Relaxed structures from a DFT study of Sb on Si's site at the perfect 60° dislocation in Si (Fd-3m)

They can include metastable forms and reference structures, such as a clean host or a free molecule. Learned potentials proposed many of the starting structures, and made any amorphous part.

The defect in the dipole's cell (SbSi575, net moment 1 μB), relaxed in r2SCAN:
576
Lattice="18.2425 -18.9558 -1.0481 21.6862 18.9558 0.6063 0 0 15.3992" pbc="T T T"
Si 23.812 -0.392 -0.185
Si 25.948 0.459 -0.193
Si 17.621 -2.762 -0.062
Si 19.833 -16.199 0.008
Si 22.112 -15.4 0.021
Si 20.046 -6.721 0.05
Si 22.257 -5.924 0.048
Si 15.472 -3.599 0.006
Si 22.093 -3.56 -0.034
Si 24.297 -2.729 -0.017
Si 15.512 -15.423 0.064
Si 15.651 -13.075 0.133
Si 22.275 -13.035 0.07
Si 24.546 -12.278 0.111
Si 17.855 -12.245 0.087
Si 17.894 -9.888 0.105
Si 24.584 -9.888 0.108
Si 20.103 -9.083 0.081
Si 13.497 -6.834 0.144
Si 26.805 -6.686 0.122
Si 15.638 -5.951 0.086
Sb 29.136 -3.277 0.113
Si 11.292 -3.18 0.142
Si 13.541 -9.153 0.174
Si 26.84 -9.105 0.167
Si 29.091 -5.947 0.189
Si 11.341 -9.882 0.341
Si 10.886 -0.932 0.329
Si 31.794 -2.577 0.363
Si 32.295 -0.257 0.448
Si 9.123 -6.142 0.481
Si 38.804 -0.427 0.51
Si 34.565 0.424 0.515
Si 6.907 -6.781 0.603
Si 9.136 -3.856 0.587
Si 34.982 2.752 0.728
Si 4.98 -2.742 0.754
Si 30.802 3.843 0.895
Si 33.031 6.767 0.878
Si 5.427 -0.407 0.967
Si 7.702 0.311 1.036
Si 1.146 0.418 0.972
Si 30.814 6.129 1
Si 8.399 2.619 1.132
Si 28.595 9.869 1.14
Si 29.061 0.912 1.152
Si 28.647 3.163 1.339
Si 10.839 3.285 1.341
Si 10.841 5.738 1.295
Si 26.439 6.82 1.336
Si 13.09 9.047 1.314
Si 26.396 9.139 1.307
Si 24.294 13.072 1.348
Si 17.675 5.908 1.432
Si 24.294 5.943 1.395
Si 13.093 6.623 1.359
Si 19.886 6.708 1.431
Si 19.834 9.07 1.4
Si 15.343 9.85 1.374
Si 22.044 9.879 1.376
Si 15.397 12.242 1.371
Si 22.089 12.238 1.394
Si 17.665 13.013 1.412
Si 24.447 15.424 1.417
Si 15.62 2.721 1.495
Si 22.307 2.752 1.542
Si 17.828 3.544 1.515
Si 24.455 3.592 1.476
Si 17.841 15.379 1.462
Si 20.117 16.189 1.474
Si 13.971 -0.46 1.673
Si 20.533 -0.411 1.727
Si 16.11 0.385 1.662
Si 22.709 0.41 1.736
Si 27.17 -0.245 1.768
Si 18.772 -15.395 1.946
Si 18.749 -3.568 1.879
Si 14.37 -2.81 1.925
Si 20.931 -2.758 1.87
Si 16.541 -16.237 1.97
Si 18.939 -13.036 2.002
Si 21.174 -12.235 1.997
Si 21.22 -9.868 2.006
Si 16.797 -9.098 2.036
Si 23.457 -9.082 2.023
Si 16.735 -6.745 2.011
Si 23.413 -6.702 1.986
Si 18.919 -5.928 1.967
Si 25.649 -5.89 2.03
Si 12.358 -3.908 2.046
Si 25.5 -3.506 1.951
Si 14.585 -12.263 2.067
Si 14.614 -9.926 2.095
Si 27.971 -9.933 2.115
Si 12.432 -6.191 2.122
Si 27.69 -2.551 2.136
Si 30.245 -6.66 2.168
Si 32.528 -5.898 2.245
Si 10.237 -9.163 2.305
Si 32.695 -3.515 2.331
Si 31.185 0.716 2.274
Si 10.226 -6.863 2.366
Si 35.022 -2.763 2.358
Si 35.525 -0.431 2.442
Si 8.117 -2.95 2.547
Si 37.787 0.383 2.457
Si 5.858 -5.959 2.551
Si 5.928 -3.632 2.647
Si 33.972 3.613 2.671
Si 10.839 -0.899 2.774
Si 31.764 2.943 2.762
Si 34.064 5.944 2.775
Si 2.188 -0.395 2.897
Si 4.472 0.411 2.936
Si 8.561 -0.667 2.957
Si 4.956 2.745 2.994
Si 29.72 6.83 2.976
Si 29.697 9.133 3.036
Si 7.299 3.465 3.059
Si 7.42 5.854 3.093
Si 27.553 6.051 3.242
Si 9.707 6.59 3.198
Si 11.965 9.871 3.229
Si 25.306 9.939 3.226
Si 12.146 2.621 3.322
Si 14.285 5.87 3.306
Si 16.519 6.685 3.345
Si 23.188 6.732 3.319
Si 16.481 9.064 3.31
Si 23.133 9.086 3.294
Si 18.718 9.855 3.325
Si 18.77 12.222 3.336
Si 25.337 12.266 3.259
Si 21.007 13.029 3.33
Si 25.555 2.816 3.423
Si 14.393 3.488 3.384
Si 21.172 3.56 3.448
Si 27.65 3.725 3.371
Si 21.006 5.917 3.363
Si 21.185 15.389 3.39
Si 23.424 16.225 3.371
Si 12.684 0.302 3.501
Si 18.99 2.747 3.461
Si 17.217 -0.425 3.63
Si 19.38 0.401 3.623
Si 23.92 -0.385 3.683
Si 26.079 0.511 3.701
Si 22.092 -3.554 3.819
Si 17.628 -2.767 3.795
Si 24.302 -2.735 3.85
Si 19.835 -16.194 3.86
Si 15.484 -15.432 3.901
Si 22.112 -15.389 3.871
Si 22.278 -13.025 3.92
Si 17.849 -12.25 3.935
Si 20.102 -9.084 3.929
Si 20.046 -6.72 3.896
Si 15.637 -5.957 3.941
Si 22.258 -5.921 3.898
Si 15.482 -3.603 3.851
Si 11.214 -3 3.855
Si 15.64 -13.078 3.972
Si 24.548 -12.265 3.958
Si 17.891 -9.891 3.954
Si 24.592 -9.874 3.957
Si 26.847 -9.081 4.017
Si 13.509 -6.874 4.049
Si 26.835 -6.657 3.975
Si 29.082 -5.769 4.036
Si 29.085 -3.316 4.014
Si 13.545 -9.184 4.053
Si 11.339 -9.905 4.197
Si 31.515 -2.632 4.197
Si 32.08 -0.3 4.21
Si 9.132 -6.096 4.318
Si 34.423 0.41 4.326
Si 6.917 -6.753 4.444
Si 9.128 -3.797 4.411
Si 38.818 -0.432 4.368
Si 5.005 -2.743 4.621
Si 34.942 2.734 4.562
Si 33.022 6.742 4.737
Si 1.136 0.425 4.817
Si 30.81 3.786 4.771
Si 5.528 -0.419 4.858
Si 30.806 6.085 4.863
Si 7.873 0.29 4.974
Si 8.431 2.625 4.993
Si 28.599 9.893 4.984
Si 26.426 6.86 5.131
Si 26.392 9.171 5.127
Si 10.853 3.292 5.2
Si 10.847 5.741 5.152
Si 24.295 5.952 5.241
Si 13.097 6.622 5.214
Si 13.092 9.043 5.174
Si 15.343 9.849 5.227
Si 22.044 9.88 5.227
Si 15.395 12.24 5.23
Si 22.091 12.24 5.247
Si 24.3 13.068 5.21
Si 15.609 2.721 5.342
Si 28.724 2.986 5.324
Si 24.444 3.599 5.334
Si 17.672 5.905 5.285
Si 19.884 6.705 5.284
Si 19.834 9.07 5.252
Si 17.664 13.01 5.264
Si 17.85 15.373 5.324
Si 24.463 15.422 5.281
Si 20.121 16.187 5.327
Si 22.3 2.757 5.385
Si 17.823 3.538 5.365
Si 13.838 -0.505 5.496
Si 16.004 0.374 5.497
Si 20.546 -0.412 5.558
Si 22.708 0.414 5.551
Si 18.751 -3.572 5.734
Si 20.932 -2.759 5.722
Si 27.25 -0.311 5.683
Si 16.523 -16.235 5.811
Si 18.762 -15.399 5.793
Si 21.171 -12.237 5.847
Si 23.413 -6.705 5.836
Si 18.926 -5.93 5.818
Si 12.285 -3.74 5.809
Si 25.535 -3.509 5.797
Si 14.371 -2.813 5.762
Si 18.933 -13.04 5.852
Si 14.602 -12.278 5.923
Si 21.218 -9.871 5.856
Si 16.802 -9.096 5.887
Si 23.456 -9.084 5.873
Si 16.743 -6.742 5.862
Si 12.383 -6.065 5.938
Si 25.647 -5.891 5.877
Si 27.78 -2.634 5.874
Si 14.631 -9.952 5.955
Si 27.975 -9.921 5.962
Si 30.23 -6.619 5.987
Si 10.24 -9.145 6.145
Si 32.515 -5.875 6.09
Si 32.643 -3.486 6.128
Si 10.217 -6.842 6.205
Si 34.988 -2.757 6.189
Si 35.476 -0.424 6.248
Si 31.38 0.654 6.225
Si 37.759 0.386 6.285
Si 5.876 -5.954 6.407
Si 8.179 -2.95 6.42
Si 29.101 0.886 6.404
Si 5.974 -3.624 6.511
Si 34.013 3.619 6.534
Si 31.824 2.937 6.634
Si 34.081 5.946 6.63
Si 2.169 -0.39 6.728
Si 4.434 0.424 6.746
Si 4.957 2.752 6.835
Si 29.711 6.85 6.815
Si 8.763 -0.725 6.915
Si 7.3 3.482 6.9
Si 7.421 5.867 6.938
Si 29.7 9.151 6.876
Si 9.708 6.602 7.046
Si 27.578 3.895 7.133
Si 27.505 6.178 7.058
Si 23.139 9.09 7.145
Si 11.961 9.9 7.071
Si 25.324 9.914 7.086
Si 25.356 12.252 7.114
Si 12.149 2.589 7.18
Si 14.39 3.477 7.238
Si 14.282 5.861 7.16
Si 21.014 5.916 7.213
Si 16.515 6.681 7.196
Si 23.196 6.738 7.169
Si 16.479 9.06 7.161
Si 18.715 9.852 7.176
Si 18.766 12.219 7.187
Si 21.002 13.026 7.181
Si 21.179 15.385 7.241
Si 23.411 16.23 7.215
Si 18.993 2.747 7.311
Si 25.563 2.802 7.254
Si 21.176 3.556 7.299
Si 17.215 -0.42 7.444
Si 12.748 0.275 7.425
Si 23.821 -0.398 7.516
Si 19.39 0.4 7.452
Si 25.959 0.451 7.506
Si 17.617 -2.762 7.637
Si 19.833 -16.198 7.708
Si 22.114 -15.397 7.72
Si 20.045 -6.722 7.749
Si 22.256 -5.924 7.747
Si 15.469 -3.599 7.705
Si 22.099 -3.56 7.664
Si 24.306 -2.736 7.682
Si 15.497 -15.434 7.765
Si 15.646 -13.083 7.833
Si 22.279 -13.031 7.77
Si 24.55 -12.269 7.81
Si 17.85 -12.249 7.787
Si 17.892 -9.891 7.805
Si 24.595 -9.875 7.807
Si 20.102 -9.084 7.78
Si 13.496 -6.834 7.844
Si 26.842 -6.652 7.821
Si 15.637 -5.951 7.785
Si 29.1 -3.306 7.835
Si 11.292 -3.18 7.842
Si 13.541 -9.152 7.873
Si 26.849 -9.077 7.866
Si 29.092 -5.76 7.885
Si 11.341 -9.882 8.041
Si 10.886 -0.932 8.029
Si 31.541 -2.632 8.05
Si 32.243 -0.326 8.145
Si 9.123 -6.142 8.181
Si 38.801 -0.427 8.21
Si 34.517 0.395 8.214
Si 6.907 -6.78 8.303
Si 9.136 -3.856 8.287
Si 34.964 2.73 8.427
Si 4.983 -2.742 8.454
Si 30.802 3.843 8.593
Si 33.031 6.768 8.578
Si 5.429 -0.407 8.667
Si 7.704 0.312 8.736
Si 1.145 0.418 8.671
Si 30.815 6.129 8.699
Si 29.053 0.919 8.849
Si 8.4 2.62 8.832
Si 28.595 9.869 8.84
Si 28.646 3.166 9.037
Si 10.839 3.286 9.04
Si 10.841 5.74 8.995
Si 26.439 6.821 9.036
Si 13.087 9.054 9.014
Si 26.396 9.139 9.007
Si 24.295 13.071 9.048
Si 17.676 5.908 9.132
Si 24.294 5.946 9.092
Si 13.092 6.629 9.059
Si 19.886 6.708 9.13
Si 19.835 9.07 9.1
Si 15.34 9.856 9.073
Si 22.044 9.88 9.076
Si 15.388 12.25 9.071
Si 22.09 12.238 9.094
Si 17.659 13.017 9.112
Si 24.451 15.423 9.116
Si 15.62 2.72 9.194
Si 22.308 2.752 9.239
Si 17.827 3.544 9.214
Si 24.454 3.595 9.167
Si 17.83 15.383 9.162
Si 20.111 16.189 9.174
Si 13.97 -0.46 9.373
Si 20.532 -0.411 9.424
Si 27.187 -0.284 9.449
Si 16.109 0.384 9.362
Si 22.708 0.41 9.429
Si 18.77 -15.395 9.644
Si 18.745 -3.569 9.576
Si 25.538 -3.499 9.636
Si 14.369 -2.81 9.625
Si 20.927 -2.759 9.562
Si 16.537 -16.239 9.668
Si 18.938 -13.037 9.701
Si 21.174 -12.234 9.695
Si 21.221 -9.868 9.705
Si 16.796 -9.099 9.735
Si 23.458 -9.08 9.721
Si 16.734 -6.746 9.711
Si 23.416 -6.701 9.683
Si 18.918 -5.929 9.665
Si 25.65 -5.884 9.718
Si 12.357 -3.908 9.746
Si 27.777 -2.604 9.678
Si 14.584 -12.264 9.766
Si 14.613 -9.927 9.794
Si 27.974 -9.926 9.808
Si 30.23 -6.627 9.831
Si 12.432 -6.191 9.822
Si 32.516 -5.885 9.944
Si 10.237 -9.163 10.004
Si 32.643 -3.5 9.98
Si 34.988 -2.763 10.046
Si 31.178 0.713 9.963
Si 10.226 -6.863 10.066
Si 35.515 -0.436 10.134
Si 8.117 -2.95 10.247
Si 37.779 0.382 10.153
Si 5.859 -5.959 10.251
Si 5.929 -3.632 10.348
Si 33.969 3.611 10.368
Si 10.84 -0.899 10.475
Si 31.763 2.937 10.458
Si 34.063 5.942 10.473
Si 2.19 -0.395 10.596
Si 4.474 0.411 10.635
Si 8.562 -0.667 10.657
Si 4.957 2.746 10.693
Si 29.72 6.83 10.675
Si 29.697 9.133 10.735
Si 7.3 3.466 10.758
Si 7.422 5.856 10.791
Si 27.553 6.052 10.942
Si 9.708 6.595 10.896
Si 11.96 9.895 10.919
Si 25.306 9.939 10.926
Si 12.146 2.621 11.021
Si 14.286 5.869 11.002
Si 16.519 6.686 11.044
Si 23.189 6.731 11.018
Si 16.481 9.065 11.006
Si 23.134 9.085 10.994
Si 18.718 9.855 11.024
Si 18.769 12.222 11.032
Si 25.338 12.265 10.959
Si 21.007 13.029 11.029
Si 25.554 2.819 11.109
Si 14.394 3.487 11.082
Si 21.173 3.559 11.145
Si 27.65 3.726 11.069
Si 21.006 5.917 11.062
Si 21.188 15.388 11.084
Si 23.427 16.225 11.068
Si 12.685 0.302 11.201
Si 18.991 2.747 11.16
Si 17.217 -0.425 11.329
Si 19.38 0.401 11.321
Si 23.917 -0.383 11.377
Si 26.076 0.514 11.359
Si 22.088 -3.555 11.506
Si 17.628 -2.768 11.494
Si 24.296 -2.734 11.514
Si 19.836 -16.194 11.557
Si 15.483 -15.432 11.6
Si 22.112 -15.389 11.569
Si 22.278 -13.025 11.618
Si 17.849 -12.251 11.634
Si 20.102 -9.084 11.628
Si 20.046 -6.72 11.595
Si 15.637 -5.958 11.64
Si 22.258 -5.922 11.593
Si 15.482 -3.604 11.55
Si 29.087 -3.317 11.638
Si 11.214 -3 11.556
Si 15.64 -13.078 11.671
Si 24.548 -12.266 11.657
Si 17.89 -9.891 11.653
Si 24.592 -9.875 11.654
Si 26.847 -9.082 11.713
Si 13.509 -6.874 11.748
Si 26.835 -6.658 11.662
Si 29.082 -5.771 11.724
Si 13.545 -9.185 11.752
Si 11.338 -9.906 11.896
Si 31.515 -2.63 11.885
Si 32.078 -0.298 11.901
Si 9.132 -6.096 12.018
Si 34.423 0.409 12.021
Si 6.917 -6.754 12.145
Si 9.128 -3.797 12.111
Si 38.818 -0.432 12.062
Si 5.005 -2.743 12.32
Si 34.941 2.734 12.259
Si 33.021 6.74 12.435
Si 1.137 0.425 12.514
Si 30.81 3.784 12.467
Si 5.529 -0.419 12.558
Si 30.805 6.084 12.561
Si 7.873 0.29 12.674
Si 8.431 2.625 12.692
Si 28.598 9.893 12.684
Si 10.847 5.741 12.848
Si 26.427 6.86 12.832
Si 26.392 9.171 12.828
Si 10.853 3.292 12.899
Si 24.296 5.949 12.939
Si 13.097 6.623 12.907
Si 13.092 9.043 12.856
Si 15.343 9.85 12.923
Si 22.045 9.879 12.926
Si 15.394 12.242 12.918
Si 22.091 12.239 12.946
Si 24.3 13.068 12.909
Si 15.609 2.721 13.041
Si 28.724 2.984 13.024
Si 24.445 3.596 13.027
Si 17.672 5.905 12.983
Si 19.885 6.705 12.983
Si 19.834 9.069 12.951
Si 17.664 13.01 12.961
Si 17.85 15.373 13
Si 24.463 15.422 12.98
Si 20.122 16.187 13.018
Si 22.299 2.758 13.083
Si 17.824 3.538 13.064
Si 13.839 -0.505 13.196
Si 16.005 0.374 13.197
Si 22.707 0.415 13.246
Si 20.545 -0.412 13.256
Si 18.754 -3.572 13.432
Si 20.935 -2.759 13.416
Si 27.673 -2.584 13.386
Si 27.226 -0.259 13.354
Si 16.527 -16.233 13.509
Si 18.765 -15.398 13.492
Si 21.171 -12.238 13.546
Si 23.407 -6.709 13.534
Si 18.927 -5.93 13.517
Si 12.286 -3.74 13.509
Si 25.481 -3.52 13.476
Si 14.373 -2.813 13.463
Si 18.934 -13.039 13.55
Si 14.602 -12.278 13.622
Si 21.217 -9.871 13.555
Si 16.802 -9.096 13.586
Si 23.454 -9.088 13.571
Si 16.743 -6.742 13.561
Si 12.384 -6.065 13.638
Si 25.643 -5.901 13.565
Si 14.631 -9.952 13.654
Si 27.973 -9.927 13.656
Si 30.246 -6.65 13.654
Si 10.24 -9.146 13.844
Si 32.526 -5.885 13.79
Si 32.693 -3.495 13.784
Si 10.217 -6.843 13.905
Si 35.022 -2.756 13.878
Si 35.488 -0.419 13.939
Si 31.385 0.658 13.916
Si 37.768 0.388 13.981
Si 5.876 -5.954 14.107
Si 8.178 -2.949 14.121
Si 29.104 0.88 14.107
Si 5.973 -3.623 14.211
Si 34.015 3.621 14.232
Si 31.824 2.942 14.332
Si 34.08 5.948 14.328
Si 2.168 -0.39 14.426
Si 4.433 0.423 14.445
Si 4.956 2.751 14.534
Si 29.711 6.85 14.514
Si 8.763 -0.725 14.614
Si 7.299 3.48 14.599
Si 7.419 5.864 14.636
Si 29.7 9.15 14.576
Si 9.707 6.597 14.744
Si 27.579 3.892 14.834
Si 27.505 6.176 14.758
Si 23.139 9.088 14.845
Si 11.967 9.877 14.761
Si 25.323 9.914 14.786
Si 25.355 12.252 14.814
Si 12.149 2.59 14.879
Si 14.39 3.477 14.936
Si 14.282 5.862 14.856
Si 21.014 5.916 14.913
Si 16.515 6.68 14.895
Si 23.197 6.735 14.869
Si 16.479 9.059 14.857
Si 18.715 9.852 14.875
Si 18.767 12.218 14.883
Si 21.003 13.026 14.879
Si 21.177 15.385 14.935
Si 23.409 16.23 14.912
Si 18.994 2.747 15.011
Si 25.559 2.809 14.955
Si 21.177 3.556 15
Si 17.216 -0.42 15.144
Si 12.748 0.275 15.125
Si 19.392 0.4 15.152
